Relaxed structures from a DFT study of interstitial Co at the 30° Shockley partial in Si (Fd-3m)

They can include metastable forms and reference structures, such as a clean host or a free molecule. Learned potentials proposed many of the starting structures, and made any amorphous part.

The defect in the dipole's cell (CoSi576, charge +1, net moment 2 μB), relaxed in r2SCAN:
577
Lattice="20.5541 -18.8822 0.9265 19.5229 18.8822 -0.7957 0 0 15.3992" pbc="T T T"
Si 11.992 9.029 -0.319
Si 27.566 9.823 -0.265
Si 16.499 5.888 -0.152
Si 25.384 6.671 -0.176
Si 25.361 9.019 -0.185
Si 14.232 9.809 -0.203
Si 14.259 12.177 -0.181
Si 16.55 3.532 -0.086
Si 23.224 3.529 -0.074
Si 23.173 5.882 -0.124
Si 18.725 6.667 -0.123
Si 18.706 9.023 -0.138
Si 20.93 9.805 -0.134
Si 20.939 12.162 -0.105
Si 23.158 12.948 -0.132
Si 16.5 12.953 -0.115
Si 23.193 15.304 -0.066
Si 21.017 2.739 -0.048
Si 16.558 15.313 -0.041
Si 18.801 16.105 -0.017
Si 12.379 -0.41 0.14
Si 18.913 -0.398 0.081
Si 14.551 0.39 0.067
Si 21.118 0.386 0.06
Si 12.422 -2.777 0.265
Si 25.758 -2.747 0.251
Si 28.088 -6.661 0.402
Si 10.286 -6.032 0.432
Si 10.284 -3.724 0.435
Si 30.327 -3.446 0.441
Si 30.323 -5.838 0.502
Si 8.048 -6.727 0.556
Si 5.877 -2.774 0.671
Si 32.597 -2.723 0.826
Si 5.951 -0.393 0.849
Si 3.787 0.408 0.941
Si 39.552 -0.409 1.068
Si 37.361 0.396 1.119
Si 4.065 2.763 1.163
Si 6.333 3.529 1.243
Si 32.815 -0.382 1.277
Si 6.377 5.894 1.319
Si 33.133 3.593 1.399
Si 33.142 5.953 1.475
Si 8.626 6.647 1.518
Si 30.899 2.859 1.639
Si 28.705 6.714 1.601
Si 28.686 9.054 1.633
Si 10.875 9.84 1.578
Si 9.185 -0.624 1.716
Si 10.949 2.694 1.68
Si 13.136 5.88 1.679
Si 26.506 5.897 1.74
Si 15.357 9.03 1.736
Si 24.252 9.799 1.75
Si 13.173 3.517 1.761
Si 26.541 3.545 1.777
Si 19.842 5.88 1.81
Si 15.367 6.668 1.758
Si 22.059 6.663 1.8
Si 22.037 9.016 1.787
Si 17.589 9.809 1.783
Si 24.253 12.148 1.775
Si 17.607 12.168 1.812
Si 19.836 12.952 1.829
Si 28.827 -0.379 1.939
Si 24.476 0.388 1.937
Si 17.679 2.744 1.862
Si 24.344 2.741 1.85
Si 19.896 3.526 1.867
Si 19.887 15.309 1.901
Si 22.112 16.105 1.883
Si 15.596 -0.398 2.041
Si 22.271 -0.402 1.976
Si 11.245 0.368 2.036
Si 17.802 0.392 2.003
Si 17.966 -16.118 2.096
Si 20.192 -15.319 2.08
Si 20.244 -12.962 2.149
Si 20.177 -3.536 2.112
Si 15.726 -2.752 2.127
Si 22.395 -2.755 2.117
Si 15.835 -12.158 2.211
Si 22.473 -12.178 2.167
Si 15.824 -9.807 2.226
Si 22.488 -9.818 2.196
Si 18.041 -9.025 2.192
Si 24.721 -9.04 2.243
Si 18.016 -6.672 2.179
Si 24.709 -6.678 2.221
Si 13.572 -5.902 2.241
Si 20.234 -5.89 2.169
Si 13.527 -3.549 2.192
Si 26.902 -3.527 2.218
Si 11.379 -9.054 2.334
Si 26.941 -5.89 2.3
Si 9.169 -2.883 2.327
Si 29.127 -2.706 2.299
Si 30.891 0.605 2.268
Si 29.201 -9.852 2.401
Si 11.374 -6.716 2.369
Si 31.45 -6.659 2.461
Si 6.941 -5.957 2.5
Si 6.961 -3.618 2.546
Si 33.699 -5.907 2.66
Si 33.743 -3.542 2.736
Si 7.255 0.365 2.697
Si 36.009 -2.77 2.816
Si 2.717 -0.408 2.86
Si 0.526 0.398 2.912
Si 36.285 -0.41 3.038
Si 34.111 0.376 3.129
Si 7.477 2.706 3.151
Si 34.204 2.758 3.312
Co 32.01 4.434 3.421
Si 32.037 6.792 3.43
Si 9.747 3.433 3.536
Si 29.733 3.69 3.545
Si 9.753 5.825 3.477
Si 29.789 6.021 3.544
Si 11.992 9.03 3.532
Si 11.988 6.649 3.577
Si 14.231 9.813 3.649
Si 27.579 9.811 3.584
Si 14.317 2.737 3.727
Si 27.603 2.743 3.716
Si 16.494 5.884 3.699
Si 23.181 5.881 3.723
Si 18.72 6.665 3.727
Si 25.392 6.675 3.671
Si 18.705 9.022 3.71
Si 25.366 9.024 3.664
Si 20.929 9.807 3.715
Si 14.253 12.183 3.674
Si 20.945 12.164 3.742
Si 23.167 12.95 3.716
Si 16.494 12.955 3.739
Si 27.691 0.381 3.84
Si 21.025 2.741 3.8
Si 16.543 3.526 3.766
Si 23.232 3.528 3.775
Si 16.547 15.315 3.815
Si 23.215 15.308 3.779
Si 18.787 16.105 3.839
Si 18.956 -0.395 3.919
Si 25.514 -0.405 3.913
Si 14.438 0.387 3.948
Si 21.16 0.388 3.898
Si 21.277 -16.117 3.996
Si 16.887 -15.303 4.042
Si 23.519 -15.322 4.021
Si 19.057 -2.749 4.027
Si 12.225 -0.427 4.046
Si 16.932 -12.953 4.112
Si 23.577 -12.963 4.095
Si 19.15 -12.168 4.085
Si 19.148 -9.812 4.114
Si 21.372 -9.032 4.118
Si 21.35 -6.676 4.103
Si 16.907 -5.888 4.105
Si 23.576 -5.899 4.131
Si 16.849 -3.536 4.052
Si 23.522 -3.544 4.065
Si 12.415 -2.773 4.123
Si 25.743 -2.751 4.105
Si 25.819 -12.188 4.161
Si 12.507 -9.769 4.244
Si 25.844 -9.82 4.182
Si 14.729 -9.019 4.164
Si 14.695 -6.67 4.156
Si 28.084 -9.041 4.299
Si 28.092 -6.66 4.251
Si 10.242 -5.912 4.293
Si 30.331 -5.843 4.348
Si 10.224 -3.551 4.3
Si 30.343 -3.454 4.287
Si 8.045 -6.725 4.407
Si 5.918 -2.793 4.513
Si 6.132 -0.431 4.636
Si 32.628 -2.741 4.659
Si 3.924 0.391 4.744
Si 30.937 0.606 4.714
Si 32.984 -0.409 5.031
Si 39.492 -0.409 4.956
Si 37.298 0.395 5.023
Si 4.084 2.754 5.002
Si 6.346 3.519 5.077
Si 6.386 5.887 5.16
Si 33.17 3.589 5.313
Si 33.146 5.958 5.338
Si 30.936 2.856 5.382
Si 8.631 6.646 5.363
Si 10.874 9.841 5.429
Si 10.921 2.681 5.545
Si 13.126 5.869 5.533
Si 28.701 6.716 5.516
Si 28.685 9.055 5.502
Si 13.158 3.501 5.615
Si 26.531 3.547 5.65
Si 26.5 5.899 5.592
Si 15.361 6.66 5.608
Si 22.061 6.663 5.646
Si 15.355 9.023 5.584
Si 22.036 9.015 5.635
Si 17.589 9.805 5.631
Si 24.251 9.797 5.6
Si 24.249 12.145 5.629
Si 28.985 -0.356 5.696
Si 17.683 2.745 5.708
Si 24.335 2.741 5.711
Si 19.899 3.527 5.714
Si 19.844 5.881 5.657
Si 17.611 12.164 5.658
Si 19.84 12.951 5.675
Si 19.895 15.308 5.743
Si 22.122 16.106 5.723
Si 15.631 -0.399 5.846
Si 17.828 0.393 5.824
Si 24.441 0.388 5.835
Si 20.183 -15.318 5.933
Si 22.244 -0.404 5.856
Si 17.954 -16.118 5.952
Si 20.24 -12.961 6.005
Si 15.838 -12.155 6.044
Si 22.469 -12.173 6.021
Si 22.488 -9.814 6.047
Si 18.042 -9.025 6.044
Si 18.014 -6.672 6.034
Si 20.232 -5.891 6.022
Si 13.534 -3.552 6.041
Si 20.174 -3.537 5.965
Si 15.731 -2.752 5.97
Si 22.39 -2.756 5.971
Si 11.088 0.349 5.987
Si 15.824 -9.805 6.083
Si 24.722 -9.033 6.095
Si 24.716 -6.67 6.071
Si 13.577 -5.905 6.087
Si 26.951 -5.879 6.146
Si 26.918 -3.51 6.064
Si 29.156 -2.691 6.135
Si 11.38 -9.057 6.188
Si 11.378 -6.721 6.174
Si 29.201 -9.854 6.25
Si 31.445 -6.658 6.316
Si 9.142 -2.873 6.306
Si 6.935 -5.96 6.354
Si 6.942 -3.622 6.425
Si 33.691 -5.901 6.519
Si 33.732 -3.533 6.604
Si 35.995 -2.77 6.677
Si 2.778 -0.407 6.656
Si 0.585 0.397 6.721
Si 7.09 0.394 6.651
Si 36.158 -0.406 6.936
Si 9.141 -0.621 6.961
Si 33.947 0.405 7.048
Si 7.448 2.724 7.021
Si 34.189 2.76 7.214
Si 9.745 5.83 7.33
Si 32.02 6.718 7.28
Si 9.732 3.442 7.392
Si 29.847 3.558 7.384
Si 29.826 5.911 7.399
Si 11.984 6.649 7.428
Si 11.992 9.029 7.38
Si 27.565 9.822 7.434
Si 16.499 5.888 7.548
Si 25.383 6.671 7.524
Si 25.36 9.019 7.515
Si 14.232 9.808 7.497
Si 14.259 12.175 7.518
Si 27.848 0.418 7.636
Si 14.331 2.737 7.574
Si 27.66 2.762 7.558
Si 16.55 3.532 7.614
Si 23.223 3.529 7.629
Si 23.172 5.881 7.573
Si 18.725 6.667 7.576
Si 18.706 9.024 7.561
Si 20.93 9.805 7.565
Si 20.939 12.162 7.594
Si 23.158 12.948 7.568
Si 16.501 12.95 7.584
Si 23.193 15.304 7.634
Si 25.634 -0.398 7.732
Si 21.016 2.739 7.653
Si 16.561 15.309 7.658
Si 18.802 16.104 7.683
Si 21.289 -16.117 7.838
Si 12.379 -0.41 7.839
Si 18.913 -0.398 7.781
Si 14.551 0.39 7.767
Si 21.117 0.386 7.761
Si 16.88 -15.314 7.903
Si 23.53 -15.324 7.86
Si 23.583 -12.965 7.939
Si 19.134 -12.171 7.936
Si 16.84 -3.536 7.904
Si 23.531 -3.536 7.913
Si 19.049 -2.751 7.879
Si 16.911 -12.957 7.966
Si 25.825 -12.194 8.005
Si 19.148 -9.815 7.965
Si 25.845 -9.825 8.03
Si 14.71 -9.03 8.017
Si 21.372 -9.031 7.969
Si 14.684 -6.68 8.009
Si 21.355 -6.674 7.952
Si 16.894 -5.89 7.957
Si 23.582 -5.894 7.98
Si 12.422 -2.777 7.965
Si 25.758 -2.747 7.952
Si 12.497 -9.817 8.097
Si 28.084 -9.042 8.147
Si 28.088 -6.661 8.102
Si 10.286 -6.032 8.138
Si 10.284 -3.724 8.136
Si 30.329 -3.446 8.144
Si 30.323 -5.838 8.202
Si 8.048 -6.728 8.253
Si 5.877 -2.774 8.37
Si 32.599 -2.722 8.529
Si 5.951 -0.393 8.548
Si 3.786 0.408 8.64
Si 39.554 -0.411 8.767
Si 37.363 0.394 8.821
Si 4.064 2.763 8.862
Si 6.332 3.529 8.942
Si 32.819 -0.382 8.987
Si 6.377 5.894 9.018
Si 33.111 3.613 9.148
Si 33.138 5.95 9.182
Si 8.626 6.647 9.217
Si 28.694 6.722 9.317
Si 28.687 9.059 9.332
Si 10.875 9.839 9.277
Si 9.185 -0.624 9.416
Si 10.949 2.694 9.379
Si 30.906 2.87 9.351
Si 13.136 5.88 9.379
Si 26.501 5.896 9.438
Si 15.357 9.029 9.436
Si 24.252 9.799 9.45
Si 13.173 3.516 9.461
Si 26.547 3.543 9.488
Si 19.842 5.88 9.51
Si 15.367 6.667 9.458
Si 22.06 6.663 9.5
Si 22.037 9.016 9.487
Si 17.589 9.808 9.483
Si 24.254 12.147 9.474
Si 17.607 12.167 9.512
Si 19.837 12.951 9.529
Si 28.829 -0.382 9.644
Si 24.477 0.389 9.639
Si 17.679 2.744 9.562
Si 24.349 2.743 9.551
Si 19.896 3.526 9.568
Si 19.888 15.308 9.6
Si 22.113 16.105 9.583
Si 15.596 -0.399 9.741
Si 22.272 -0.401 9.676
Si 11.245 0.368 9.736
Si 17.802 0.392 9.703
Si 17.973 -16.12 9.801
Si 20.196 -15.32 9.779
Si 20.178 -3.535 9.812
Si 15.726 -2.753 9.827
Si 22.396 -2.753 9.817
Si 20.241 -12.962 9.85
Si 15.825 -12.153 9.906
Si 22.471 -12.178 9.867
Si 15.825 -9.805 9.931
Si 22.487 -9.819 9.896
Si 18.041 -9.023 9.892
Si 24.72 -9.041 9.943
Si 18.017 -6.671 9.879
Si 24.708 -6.679 9.921
Si 13.571 -5.904 9.943
Si 20.234 -5.889 9.869
Si 13.527 -3.551 9.891
Si 26.901 -3.529 9.918
Si 11.387 -9.064 10.05
Si 26.94 -5.892 9.999
Si 9.169 -2.884 10.028
Si 29.125 -2.708 9.999
Si 30.889 0.611 9.963
Si 29.2 -9.852 10.101
Si 11.377 -6.725 10.07
Si 31.45 -6.66 10.161
Si 6.942 -5.958 10.198
Si 6.961 -3.619 10.245
Si 33.7 -5.908 10.36
Si 33.746 -3.544 10.436
Si 7.255 0.365 10.397
Si 36.013 -2.777 10.516
Si 2.717 -0.408 10.559
Si 0.527 0.397 10.612
Si 36.292 -0.423 10.738
Si 34.128 0.378 10.831
Si 7.476 2.705 10.85
Si 34.206 2.758 11.011
Si 32.027 6.72 11.126
Si 9.747 3.433 11.235
Si 29.788 3.716 11.242
Si 9.752 5.824 11.176
Si 29.789 6.024 11.244
Si 11.992 9.029 11.231
Si 11.988 6.649 11.277
Si 14.231 9.812 11.349
Si 27.58 9.812 11.284
Si 14.317 2.737 11.427
Si 27.652 2.766 11.413
Si 16.495 5.884 11.399
Si 23.18 5.881 11.422
Si 18.721 6.665 11.427
Si 25.39 6.674 11.371
Si 18.706 9.022 11.41
Si 25.367 9.024 11.364
Si 20.93 9.806 11.415
Si 14.253 12.181 11.373
Si 20.945 12.163 11.442
Si 23.167 12.949 11.416
Si 16.495 12.952 11.44
Si 27.694 0.399 11.539
Si 21.027 2.741 11.501
Si 16.543 3.526 11.466
Si 23.236 3.528 11.475
Si 16.549 15.311 11.516
Si 23.215 15.307 11.479
Si 18.788 16.104 11.539
Si 18.956 -0.395 11.618
Si 25.522 -0.401 11.612
Si 14.438 0.387 11.648
Si 21.161 0.389 11.598
Si 21.279 -16.118 11.697
Si 16.887 -15.313 11.744
Si 23.52 -15.322 11.721
Si 19.057 -2.749 11.726
Si 12.225 -0.428 11.746
Si 16.92 -12.958 11.811
Si 23.576 -12.963 11.795
Si 19.139 -12.171 11.784
Si 19.147 -9.814 11.813
Si 21.371 -9.033 11.817
Si 21.351 -6.676 11.803
Si 16.904 -5.89 11.805
Si 23.576 -5.899 11.831
Si 16.849 -3.537 11.752
Si 23.524 -3.543 11.765
Si 12.415 -2.774 11.822
Si 25.744 -2.748 11.805
Si 25.818 -12.188 11.86
Si 12.511 -9.831 11.944
Si 25.843 -9.821 11.882
Si 14.715 -9.026 11.864
Si 14.694 -6.677 11.855
Si 28.084 -9.041 11.998
Si 28.091 -6.662 11.95
Si 10.245 -5.915 11.992
Si 30.33 -5.844 12.048
Si 10.225 -3.554 11.999
Si 30.343 -3.456 11.986
Si 8.045 -6.724 12.107
Si 5.918 -2.794 12.213
Si 6.132 -0.432 12.336
Si 32.627 -2.74 12.356
Si 3.924 0.39 12.444
Si 30.934 0.607 12.418
Si 32.983 -0.41 12.724
Si 39.494 -0.41 12.657
Si 37.301 0.393 12.721
Si 4.084 2.754 12.702
Si 6.346 3.519 12.777
Si 33.13 3.616 12.946
Si 6.385 5.887 12.859
Si 33.144 5.952 13.025
Si 30.934 2.861 13.07
Si 8.631 6.645 13.062
Si 10.874 9.841 13.128
Si 10.921 2.68 13.244
Si 13.126 5.869 13.232
Si 28.691 6.726 13.2
Si 28.688 9.061 13.204
Si 13.158 3.501 13.315
Si 26.542 3.546 13.337
Si 26.498 5.898 13.293
Si 15.361 6.66 13.308
Si 22.062 6.663 13.347
Si 15.355 9.023 13.284
Si 22.036 9.015 13.335
Si 17.589 9.804 13.332
Si 24.251 9.797 13.299
Si 24.249 12.145 13.329
Si 28.985 -0.362 13.39
Si 17.684 2.745 13.408
Si 24.345 2.743 13.41
Si 19.9 3.527 13.413
Si 19.845 5.881 13.358
Si 17.611 12.164 13.359
Si 19.841 12.95 13.375
Si 19.895 15.308 13.443
Si 22.123 16.106 13.423
Si 15.632 -0.4 13.545
Si 17.828 0.393 13.523
Si 24.442 0.39 13.532
Si 20.186 -15.319 13.635
Si 22.246 -0.403 13.555
Si 17.959 -16.12 13.652
Si 20.237 -12.961 13.703
Si 15.829 -12.151 13.749
Si 22.467 -12.174 13.72
Si 22.488 -9.814 13.746
Si 18.041 -9.023 13.743
Si 18.015 -6.671 13.732
Si 20.232 -5.89 13.721
Si 13.534 -3.554 13.74
Si 20.175 -3.536 13.664
Si 15.731 -2.753 13.669
Si 22.391 -2.755 13.67
Si 11.089 0.349 13.686
Si 15.826 -9.803 13.778
Si 24.722 -9.034 13.794
Si 24.715 -6.671 13.77
Si 13.577 -5.907 13.784
Si 26.949 -5.881 13.845
Si 26.916 -3.513 13.762
Si 29.153 -2.694 13.832
Si 29.201 -9.854 13.95
Si 11.388 -9.067 13.873
Si 11.38 -6.73 13.872
Si 31.445 -6.658 14.015
Si 9.143 -2.873 14.004
Si 6.936 -5.961 14.055
Si 6.943 -3.623 14.125
Si 33.691 -5.901 14.219
Si 33.731 -3.533 14.3
Si 35.994 -2.769 14.375
Si 2.778 -0.407 14.356
Si 0.585 0.397 14.422
Si 7.09 0.393 14.35
Si 36.157 -0.406 14.633
Si 9.141 -0.621 14.66
Si 33.946 0.406 14.738
Si 7.448 2.723 14.721
Si 34.177 2.765 14.833
Si 9.745 5.83 15.03
Si 32.022 6.716 14.97
Si 9.732 3.442 15.092
Si 29.849 3.559 15.07
Si 29.826 5.913 15.078
Si 11.984 6.649 15.128
Si 27.849 0.416 15.328
Si 14.33 2.737 15.273
Si 27.663 2.762 15.254
Si 25.635 -0.398 15.43
Si 21.29 -16.117 15.539
Si 16.873 -15.315 15.597
Si 23.53 -15.324 15.562
Si 23.583 -12.965 15.638
Si 19.135 -12.172 15.637
Si 16.84 -3.536 15.603
Si 23.531 -3.536 15.612
Si 19.049 -2.751 15.578
Si 16.911 -12.958 15.661
Si 25.825 -12.194 15.704
Si 19.148 -9.815 15.663
Si 25.845 -9.825 15.729
Si 14.71 -9.03 15.712
Si 21.372 -9.031 15.668
Si 14.684 -6.68 15.707
Si 21.356 -6.674 15.651
Si 16.895 -5.89 15.656
Si 23.582 -5.894 15.679
Si 12.498 -9.818 15.792
Si 28.084 -9.042 15.847
